Relaxed structures from a DFT study of an ordered monolayer of the carboxylic acid C19H38O2 (R-COOH → RCOO* + H*, R = octadecyl, H* on a surface anion) on bare anatase TiO2(101)

They can include metastable forms, forms that only their symmetry keeps from distorting, and reference structures, such as a clean host or a free molecule. Many lattices were held, and may come from another functional. Learned potentials proposed many of the starting structures, and made any amorphous part.

A slab (38 C, 76 H, 52 O and 24 Ti atoms), relaxed in rev-vdW-DF2 with the first 18 atoms held:
190
Lattice="-9.4376 5.1237 0 -1.8875 -5.1237 0 0 0 60" pbc="T T F"
O -1.889 -3.598 1
O -7.552 1.525 1
O -3.777 1.525 1
O -7.552 -1.496 1.66
O -3.777 -1.496 1.66
O -9.44 3.627 1.66
Ti -5.664 -2.004 1.878
Ti -1.889 -2.004 1.878
Ti -7.551 3.12 1.878
Ti -1.89 -4.779 2.408
O -9.439 -0.04 2.402
O -5.664 -0.04 2.402
O -1.889 -0.04 2.402
Ti -7.552 0.345 2.408
Ti -3.777 0.345 2.408
O -5.664 -2.953 3.378
O -1.889 -2.953 3.378
O -7.552 2.171 3.378
O -7.547 -0.094 4.486
O -3.777 -0.092 4.487
O -9.438 5.037 4.468
Ti -1.89 -3.45 5.324
Ti -7.543 1.629 5.327
Ti -3.781 1.643 5.318
O -3.779 -3.055 5.396
O -9.436 2.069 5.385
O -5.661 2.062 5.403
O -5.663 -1.56 5.987
O -1.888 -1.562 5.978
O -7.548 3.566 5.982
Ti -9.426 3.939 6.022
Ti -7.552 -1.196 6.103
Ti -3.785 -1.199 6.092
O -1.894 -4.492 6.878
O -7.55 0.625 6.897
O -3.772 0.63 6.898
O -9.439 3.555 8.003
O -7.536 -1.585 8.057
O -3.779 -1.581 8.054
Ti -1.896 -4.862 8.807
Ti -7.534 0.18 8.846
Ti -3.79 0.224 8.812
O -9.433 0.617 8.912
O -5.662 0.617 8.945
O -1.893 0.614 8.956
O -1.885 -3.021 9.512
O -7.547 2.106 9.521
Ti -9.41 2.491 9.531
O -5.663 -3.033 9.586
Ti -3.783 -2.655 9.701
Ti -5.668 2.468 9.746
O -7.551 -0.828 10.448
O -3.815 -0.818 10.425
O -9.425 4.297 10.396
O -9.43 2.101 11.519
O -3.71 -2.989 11.638
O -5.718 2.079 11.639
Ti -3.833 -1.105 12.333
Ti -9.486 4.019 12.314
Ti -7.551 -1.236 12.442
O -9.455 -0.779 12.439
O -1.893 -0.721 12.384
O -5.687 -0.794 12.49
Ti -9.43 1.12 13.002
O -3.785 0.715 13.144
O -1.865 -4.5 13.233
Ti -3.812 -4.027 13.288
O -7.612 0.664 13.271
Ti -5.71 1.136 13.426
O -9.536 2.802 13.927
O -3.755 -2.204 13.977
O -5.686 2.86 13.998
H -9.761 3.298 14.84
H -4.168 -1.889 14.883
O -1.894 0.38 15.089
O -5.675 0.342 15.183
H -7.927 -0.838 15.94
C -5.848 -0.681 15.978
O -4.994 -1.587 16.098
O -0.483 -1.064 16.068
C -1.138 0.009 16.079
C -7.157 -0.718 16.728
H -1.964 -3.699 17.228
H -3.719 -3.406 17.162
H -7.333 0.276 17.173
C -2.956 -4.192 17.274
H -4.988 2.352 17.308
H -7.435 2.702 17.351
C -7.276 -1.843 17.752
H -2.922 -1.006 17.926
C -6.828 3.046 18.212
H -9.174 -1.123 18.534
H -6.636 -1.615 18.625
H -0.495 -0.65 18.628
C -1.227 0.177 18.597
C -2.639 -0.376 18.791
H -3.364 0.463 18.802
H -8.854 1.198 18.883
H -6.347 1.12 19.081
H -2.864 -4.267 19.43
C -6.911 2.035 19.357
H -4.506 -2.332 19.474
C -8.336 1.647 19.754
H -2.063 -2.04 20.04
H -8.91 2.558 20.007
C -2.771 -1.188 20.078
H -6.388 2.448 20.241
C -4.181 -1.717 20.335
H -4.889 -0.864 20.384
H -10.26 -0.273 20.451
H -7.765 -0.217 20.697
H -2.45 -0.569 20.939
C -8.379 0.676 20.936
H -4.137 1.44 21.035
C -9.79 0.23 21.317
H -10.413 1.123 21.521
H -3.573 -3.386 21.569
C -4.284 -2.537 21.62
H -7.893 1.15 21.811
C -3.799 2.049 21.896
H -6.398 -2.227 21.967
H -9.793 3.422 22.001
H -7.303 3.54 22.336
H -3.951 -1.92 22.477
C -9.835 -0.702 22.528
H -5.627 0.069 22.602
C -9.36 3.949 22.873
H -0.571 -0.291 23.042
H -3.168 0.364 23.098
C -3.879 1.212 23.173
H -9.393 -0.19 23.404
H -1.811 -3.112 23.544
C -5.278 0.672 23.463
H -5.988 1.519 23.547
H -8.764 2.16 23.935
H -3.533 1.819 24.032
C -9.424 3.036 24.097
H -7.104 -1.304 24.174
C -1.401 -2.571 24.419
H -2.062 -1.694 24.568
H -4.64 -1.022 24.648
C -5.346 -0.172 24.735
C -6.745 -0.708 25.035
H -9.009 3.568 24.975
H -7.45 0.143 25.128
H -1.402 0.612 25.096
H -10.245 0.778 25.507
H -4.991 0.429 25.594
C -1.474 -3.471 25.652
H -6.694 2.455 25.75
C -2.887 -3.96 25.968
H -3.554 -3.085 26.105
H -6.112 -2.412 26.209
C -6.81 -1.557 26.304
H -10.507 2.197 26.528
C -6.324 3.043 26.612
H -8.907 -1.222 26.711
H -2.904 -0.743 26.667
H -0.414 -0.606 27.066
H -6.444 -0.961 27.163
C -1.072 0.274 27.209
H -8.196 1.133 27.302
C -2.486 -0.203 27.539
H -3.142 0.676 27.694
H -5.721 1.317 27.771
C -6.399 2.187 27.877
H -2.546 -4.301 28.076
H -4.377 -2.124 28.212
C -7.815 1.695 28.177
H -8.487 2.57 28.288
H -1.9 -1.985 28.618
H -6.016 2.767 28.739
C -2.556 -1.106 28.771
H -9.714 -0.22 28.799
C -3.974 -1.583 29.088
H -4.629 -0.702 29.228
H -7.26 -0.06 29.319
C -7.927 0.818 29.423
H -2.145 -0.568 29.648
C -9.357 0.34 29.683
H -10.019 1.223 29.77
H -3.406 -3.367 30.209
C -4.049 -2.478 30.324
H -7.56 1.377 30.305
H -5.077 -2.832 30.509
C -9.493 -0.527 30.932
H -6.956 3.708 30.872
H -8.641 4.244 31.07
H -3.711 -1.94 31.225
H -9.205 0.033 31.837

A slab (19 C, 38 H, 34 O and 16 Ti atoms), relaxed in rev-vdW-DF2 with the first 12 atoms held:
107
Lattice="1.8875 5.1237 0 -7.5501 0 0 0 0 60" pbc="T T F"
O -3.777 1.525 1
O -0.002 1.525 1
O -5.664 3.627 1.66
O -1.889 3.627 1.66
Ti -3.776 3.12 1.878
Ti -0.001 3.12 1.878
Ti -3.777 0.345 2.408
Ti -0.002 0.345 2.408
O -3.777 5.083 2.402
O -0.002 5.083 2.402
O -3.776 2.171 3.378
O -0.001 2.171 3.378
O -5.665 5.034 4.487
O -1.885 5.037 4.479
Ti 0.004 1.645 5.335
Ti -3.781 1.663 5.314
O -5.664 2.07 5.4
O -1.889 2.076 5.388
O -3.779 3.568 5.974
O 0.002 3.565 6.002
Ti -5.666 3.944 6.088
Ti -1.887 3.926 6.062
O -3.776 0.639 6.886
O -0.007 0.63 6.896
O -1.913 3.551 8.029
O -5.632 3.557 8.067
Ti -3.795 0.258 8.786
Ti 0.011 0.217 8.868
O -5.662 0.64 8.944
O -1.895 0.623 8.933
O 0.005 2.127 9.486
O -3.779 2.095 9.612
Ti -1.874 2.468 9.626
Ti -5.666 2.518 9.702
O -1.913 4.302 10.375
O -5.672 4.33 10.461
O -5.797 2.139 11.635
O -1.732 2.151 11.6
Ti -1.938 4.062 12.242
Ti -5.672 3.935 12.51
O -3.798 4.341 12.49
O -0.017 4.363 12.554
O -3.785 0.814 12.718
Ti -1.912 1.1 13.16
Ti -5.656 1.171 13.266
O -0.01 0.688 13.364
O -5.608 2.852 14.006
O -2.03 2.956 13.952
H -2.825 3.103 14.506
O -2.59 0.62 15.043
O -4.857 0.425 15.059
C -3.694 0.207 15.548
H -0.572 2.945 15.871
C -0.585 3.483 16.833
C -1.719 4.521 16.82
H 0.392 3.991 16.915
H 0.119 0.775 16.995
H -2.699 4.04 16.977
H -3.475 0.113 17.655
H -1.807 2.076 17.919
C 0.207 1.315 17.959
H -6.304 1.696 17.999
C -0.778 2.485 17.974
H -4.891 3.701 18.177
H -0.713 3.009 18.95
H -1.089 0.006 19.094
C -0.036 0.35 19.121
C -4.774 4.257 19.129
H -3.722 4.596 19.159
H -4.25 1.533 19.34
H 0.077 0.897 20.078
C -4.113 2.082 20.294
H -3.056 2.411 20.303
H -6.086 2.977 20.282
C -5.029 3.306 20.299
H -1.73 4.465 20.495
H -4.898 3.856 21.253
H -2.395 0.212 21.428
C -1.568 5.018 21.442
H -5.418 0.809 21.463
C -4.357 1.129 21.464
H -1.088 2.269 21.659
H -4.206 1.675 22.416
C -0.907 2.831 22.597
H 0.155 3.142 22.563
H -2.862 3.762 22.638
C -1.799 4.073 22.621
H -0.446 0.082 22.846
H -1.63 4.624 23.568
H -6.73 0.961 23.71
C -0.243 0.657 23.771
H -2.191 1.597 23.826
C -1.128 1.904 23.792
H -5.462 3.035 24.034
H -0.945 2.467 24.729
H -4.168 3.904 24.869
C -5.234 3.613 24.951
C 1.448 4.871 24.984
H 0.382 4.579 25.054
H -4.757 0.86 25.226
H -0.22 0.318 25.908
C -4.54 1.459 26.126
H -3.47 1.725 26.097
C -5.416 2.712 26.173
H -6.48 2.421 26.254
H -4.702 0.814 27.004
H -5.188 3.292 27.086

A slab (19 C, 38 H, 34 O and 16 Ti atoms), relaxed in rev-vdW-DF2 with the first 12 atoms held:
107
Lattice="1.8875 5.1237 0 -7.5501 0 0 0 0 60" pbc="T T F"
O -3.777 1.525 1
O -0.002 1.525 1
O -5.664 3.627 1.66
O -1.889 3.627 1.66
Ti -3.776 3.12 1.878
Ti -0.001 3.12 1.878
Ti -3.777 0.345 2.408
Ti -0.002 0.345 2.408
O -3.777 5.083 2.402
O -0.002 5.083 2.402
O -3.776 2.171 3.378
O -0.001 2.171 3.378
O -5.661 5.034 4.469
O -1.891 5.03 4.478
Ti -3.775 1.644 5.334
Ti -0.003 1.661 5.335
O -5.663 2.065 5.393
O -1.891 2.064 5.394
O -3.776 3.564 5.984
O -0.002 3.563 5.972
Ti -5.661 3.946 6.03
Ti -1.892 3.938 6.061
O -3.772 0.612 6.892
O -0.009 0.62 6.887
O -5.674 3.532 8.008
O -1.877 3.517 8.038
Ti -3.773 0.173 8.854
Ti -0.008 0.209 8.85
O -5.664 0.588 8.912
O -1.891 0.574 8.948
O -3.773 2.078 9.495
O -0.003 2.071 9.538
Ti -5.655 2.476 9.545
Ti -1.897 2.465 9.645
O -5.651 4.248 10.416
O -1.912 4.247 10.437
O -5.607 2.026 11.504
O -1.917 2.001 11.598
Ti -5.688 3.898 12.415
O -0.007 4.25 12.428
Ti -1.888 3.835 12.453
O -3.778 4.237 12.487
Ti -5.645 1.078 13.003
O 0.025 0.591 13.166
Ti -1.898 1.075 13.228
O -3.797 0.574 13.276
O -5.741 2.696 13.927
O -1.873 2.748 13.967
O -1.77 0.106 15.092
H 0.911 3.025 15.185
C -0.283 4.37 15.901
O 0.263 3.178 15.98
H -3.631 1.526 16.058
H -2.311 4.201 16.374
C -1.417 4.663 16.839
C -3.499 1.044 17.042
H -4.853 3.427 17.202
H -5.621 1.048 17.49
H -2.567 1.468 17.46
H -1.254 4.123 17.787
C -4.676 1.405 17.944
C -4.763 2.915 18.18
H -0.484 0.218 18.292
H 0.68 2.953 18.647
H -3.812 3.267 18.626
H -4.585 0.883 18.917
C -5.926 3.333 19.078
C 1.531 4.847 19.277
H -1.668 2.17 19.458
H -6.945 0.1 19.675
H -0.569 4.912 19.816
H -5.821 2.842 20.066
C -1.488 0.15 20.213
C -1.565 1.661 20.437
H -2.903 4.105 20.598
H -3.673 1.725 20.924
H -0.607 2.018 20.862
H 0.527 4.767 21.191
C -2.716 2.084 21.349
C -2.797 3.594 21.576
H -6.057 0.907 21.743
H -1.841 3.954 22.002
H -4.905 3.647 22.065
H -2.612 1.573 22.328
C -3.949 4.011 22.489
C -5.926 0.397 22.718
H 0.253 2.822 22.916
H -4.963 0.764 23.123
H -0.472 0.426 23.254
H -3.841 3.499 23.466
C -7.062 0.802 23.658
C 0.382 2.31 23.89
H -1.003 4.72 24.088
H -6.215 2.688 24.307
H -1.72 2.314 24.402
H -6.926 0.293 24.633
C -0.769 2.696 24.82
C -0.893 4.201 25.061
H -4.202 1.494 25.235
H -3.004 4.186 25.526
H 0.048 4.583 25.502
H -0.638 2.181 25.792
C -2.067 4.577 25.966
C -4.082 0.959 26.193
H -3.184 1.365 26.686
H -4.952 1.204 26.823
H -1.954 4.063 26.939

A slab (19 C, 38 H, 34 O and 16 Ti atoms), relaxed in rev-vdW-DF2 with the first 12 atoms held:
107
Lattice="1.8875 5.1237 0 -7.5501 0 0 0 0 60" pbc="T T F"
O -3.777 1.525 1
O -0.002 1.525 1
O -5.664 3.627 1.66
O -1.889 3.627 1.66
Ti -3.776 3.12 1.878
Ti -0.001 3.12 1.878
Ti -3.777 0.345 2.408
Ti -0.002 0.345 2.408
O -3.777 5.083 2.402
O -0.002 5.083 2.402
O -3.776 2.171 3.378
O -0.001 2.171 3.378
O -5.66 5.035 4.478
O -1.891 5.031 4.483
Ti -0.001 1.648 5.324
Ti -3.776 1.654 5.321
O -5.662 2.069 5.391
O -1.89 2.067 5.397
O -3.773 3.562 5.996
O -0.002 3.567 5.971
Ti -5.665 3.931 6.072
Ti -1.886 3.933 6.072
O -3.776 0.629 6.886
O -0.002 0.633 6.889
O -5.686 3.543 8.022
O -1.857 3.56 8.061
Ti -3.769 0.247 8.811
Ti -0.004 0.223 8.826
O -5.664 0.61 8.928
O -1.884 0.649 8.936
O -3.768 2.129 9.482
O -0.003 2.088 9.599
Ti -5.663 2.478 9.64
Ti -1.886 2.497 9.673
O -5.694 4.282 10.385
O -1.861 4.353 10.442
O -5.53 2.109 11.569
O -1.999 2.179 11.638
Ti -5.617 3.939 12.342
Ti -1.92 4.062 12.35
O -3.766 4.357 12.473
O 0.005 4.371 12.507
O 0.024 0.794 12.739
Ti -1.79 1.079 13.167
Ti -5.674 1.202 13.249
O -3.775 0.659 13.329
O -5.685 2.9 13.912
O -1.908 2.9 13.993
H -1.542 3.169 14.855
O -1.12 0.588 15.024
O -6.408 0.44 15.091
C -0.019 0.14 15.519
H 0.219 3.065 15.904
H -5.031 3.579 16.649
C -5.825 4.341 16.716
H -0.416 4.531 16.681
C 0.328 3.722 16.788
H -1.669 1.906 17.124
H -5.613 4.945 17.621
H -2.102 3.405 17.948
C -1.471 2.498 18.037
H 0.66 2.045 18.137
C 0 2.93 18.052
H -3.572 0.715 18.248
H 0.195 3.55 18.948
H -4.022 2.203 19.085
C -3.399 1.292 19.178
C -1.925 1.697 19.255
H -1.3 0.788 19.358
H -3.626 4.605 19.388
H -5.969 0.974 20.222
H -1.754 2.288 20.176
C -5.339 0.067 20.312
C -3.868 0.477 20.381
H -5.544 3.356 20.549
H -1.353 4.692 20.474
H -3.695 1.058 21.308
H 1.539 4.853 21.365
C -5.372 3.954 21.465
C -3.905 4.378 21.525
H -3.268 3.476 21.62
H 0.098 2.108 21.719
H -3.732 4.969 22.445
H -0.378 3.613 22.516
C 0.265 2.718 22.629
C -5.821 3.151 22.686
H -5.178 2.254 22.79
H -1.808 0.864 22.902
H -5.653 3.752 23.601
H -2.289 2.386 23.663
C -1.648 1.493 23.8
C -0.183 1.926 23.857
H -7.091 1.031 23.969
H -1.825 4.768 24.075
H -4.22 1.159 24.833
H -0.014 2.536 24.767
C -3.567 0.276 24.973
C -2.108 0.727 25.041
H -3.757 3.546 25.231
H 0.43 4.966 25.186
H -1.962 1.361 25.938
C -3.593 4.17 26.125
H -4.277 5.032 26.057
C -2.137 4.628 26.212
H -1.478 3.752 26.354
H -3.888 3.576 27.005
H -3.886 0.138 27.107
